Relaxed structures: P4/mmm CoPt(101) on P63/mmc MoS2(0001)

2 cells of CoPt(101) on 3 of MoS2(0001), with [11-1] along [1-100]; the film is strained by +4.1% and +2.9% in the plane and −3.9% along its normal. The learned potential PET-MAD placed the film on the substrate, for up to three pairs of terminations. DFT then relaxed up to 6 Å on each side of the interface, with the rest of the substrate held and the rest of the film rigid, and the same atoms of each slab alone.

The strained slab of P4/mmm CoPt(101) alone (12 Co and 12 Pt atoms), relaxed in r2SCAN+rVV10:
24
Lattice="0 5.4989 0 -4.7622 -2.7494 0 0 0 24" pbc="T T F"
Pt -0.764 -0.341 6.706
Pt -3.154 1.026 6.709
Co -3.231 -1.827 6.806
Co -0.848 2.315 6.776
Pt -3.987 -0.441 8.825
Co -1.615 0.918 8.8
Co -4.023 2.247 8.821
Pt -1.607 3.678 8.817
Co -2.424 -0.494 10.929
Pt -0.046 0.888 10.928
Pt -2.43 2.265 10.927
Co -0.047 3.638 10.927
Pt -3.241 0.849 13.042
Co -0.86 2.223 13.042
Co -3.241 3.598 13.042
Pt -0.86 4.973 13.042
Pt -4.054 -0.559 15.127
Co -1.673 0.815 15.127
Co -4.054 2.19 15.127
Pt -1.673 3.565 15.127
Co -2.486 -0.593 17.211
Pt -0.105 0.782 17.211
Pt -2.486 2.157 17.211
Co -0.105 3.532 17.211
